Relaxed crystal structures

ZnCoO3 (C2/c), relaxed in HSE06:
{"group": "C2/c", "cell": {"a": 9.496, "b": 8.468, "c": 5.015, "beta": 97.35}, "sites": [["Zn", "8f", 0.1847, 0.0948, 0.307], ["Co", "4e", 0, 0.4111, 0.25], ["Co", "4e", 0, 0.7536, 0.25], ["O", "8f", 0.1003, 0.4182, 0.6071], ["O", "8f", 0.0996, 0.2678, 0.0951], ["O", "8f", 0.126, 0.1094, 0.6571]]}

Zn15Co16SiO48 (P1), relaxed in HSE06:
{"group": "P1", "cell": {"a": 9.431, "b": 8.472, "c": 10.008, "alpha": 90.06, "beta": 97.62, "gamma": 89.17}, "sites": [["Si", "1a", 0.1796, 0.0908, 0.1566], ["Zn", "1a", 0.1874, 0.0931, 0.6521], ["Zn", "1a", 0.8109, 0.1073, 0.101], ["Zn", "1a", 0.8109, 0.1005, 0.597], ["Zn", "1a", 0.8041, 0.9052, 0.3464], ["Zn", "1a", 0.8155, 0.9069, 0.8483], ["Zn", "1a", 0.1851, 0.9003, 0.4039], ["Zn", "1a", 0.1867, 0.9018, 0.9049], ["Zn", "1a", 0.6818, 0.589, 0.1528], ["Zn", "1a", 0.6815, 0.5889, 0.6515], ["Zn", "1a", 0.3171, 0.5985, 0.0937], ["Zn", "1a", 0.315, 0.5988, 0.596], ["Zn", "1a", 0.3173, 0.4084, 0.3491], ["Zn", "1a", 0.3201, 0.4105, 0.8443], ["Zn", "1a", 0.6779, 0.3991, 0.3957], ["Zn", "1a", 0.6886, 0.4007, 0.9042], ["Co", "1a", 0.0039, 0.4156, 0.131], ["Co", "1a", 0.0018, 0.4104, 0.6282], ["Co", "1a", -0.0018, 0.5879, 0.3775], ["Co", "1a", 0.002, 0.5875, 0.8789], ["Co", "1a", 0.4955, 0.9102, 0.1218], ["Co", "1a", 0.501, 0.9116, 0.6243], ["Co", "1a", 0.4895, 0.0845, 0.3743], ["Co", "1a", 0.4992, 0.0906, 0.8737], ["Co", "1a", -0.0007, 0.7558, 0.1316], ["Co", "1a", -0.0008, 0.7545, 0.6274], ["Co", "1a", -0.0026, 0.2493, 0.3755], ["Co", "1a", 0.0028, 0.2402, 0.8785], ["Co", "1a", 0.4914, 0.2553, 0.1257], ["Co", "1a", 0.4987, 0.2537, 0.6207], ["Co", "1a", 0.499, 0.7475, 0.3749], ["Co", "1a", 0.5028, 0.7473, 0.8736], ["O", "1a", 0.0999, 0.4184, 0.3099], ["O", "1a", 0.1035, 0.4151, 0.8077], ["O", "1a", 0.8982, 0.416, 0.4489], ["O", "1a", 0.9063, 0.4165, 0.9505], ["O", "1a", 0.8998, 0.5882, 0.1955], ["O", "1a", 0.9001, 0.5817, 0.6986], ["O", "1a", 0.1048, 0.5869, 0.0561], ["O", "1a", 0.0989, 0.5805, 0.5557], ["O", "1a", 0.5938, 0.9182, 0.2998], ["O", "1a", 0.6023, 0.9182, 0.8039], ["O", "1a", 0.3954, 0.9158, 0.4489], ["O", "1a", 0.399, 0.9179, 0.9427], ["O", "1a", 0.3642, 0.0853, 0.1873], ["O", "1a", 0.4004, 0.0835, 0.6953], ["O", "1a", 0.594, 0.0818, 0.0553], ["O", "1a", 0.599, 0.079, 0.5499], ["O", "1a", 0.1095, 0.2399, 0.0637], ["O", "1a", 0.1029, 0.2681, 0.5471], ["O", "1a", 0.8925, 0.2761, 0.2097], ["O", "1a", 0.9032, 0.268, 0.7073], ["O", "1a", 0.9015, 0.7358, 0.4514], ["O", "1a", 0.9033, 0.7342, 0.9558], ["O", "1a", 0.1026, 0.7274, 0.2967], ["O", "1a", 0.1013, 0.731, 0.7997], ["O", "1a", 0.601, 0.7702, 0.0496], ["O", "1a", 0.6025, 0.7674, 0.5459], ["O", "1a", 0.397, 0.7695, 0.2006], ["O", "1a", 0.403, 0.7691, 0.7016], ["O", "1a", 0.391, 0.2355, 0.457], ["O", "1a", 0.3954, 0.2323, 0.9481], ["O", "1a", 0.5909, 0.2307, 0.2905], ["O", "1a", 0.601, 0.2302, 0.7973], ["O", "1a", 0.1273, 0.0999, 0.3055], ["O", "1a", 0.1221, 0.1022, 0.825], ["O", "1a", 0.881, 0.106, 0.4235], ["O", "1a", 0.8715, 0.1101, 0.9246], ["O", "1a", 0.8759, 0.8957, 0.1743], ["O", "1a", 0.8751, 0.8941, 0.6726], ["O", "1a", 0.1309, 0.9218, 0.0862], ["O", "1a", 0.1256, 0.8905, 0.5775], ["O", "1a", 0.6277, 0.6091, 0.3286], ["O", "1a", 0.6311, 0.6089, 0.83], ["O", "1a", 0.374, 0.6123, 0.421], ["O", "1a", 0.3757, 0.6135, 0.9196], ["O", "1a", 0.3704, 0.3967, 0.17], ["O", "1a", 0.3779, 0.3986, 0.6712], ["O", "1a", 0.6213, 0.3904, 0.0757], ["O", "1a", 0.6292, 0.3848, 0.5757]]}
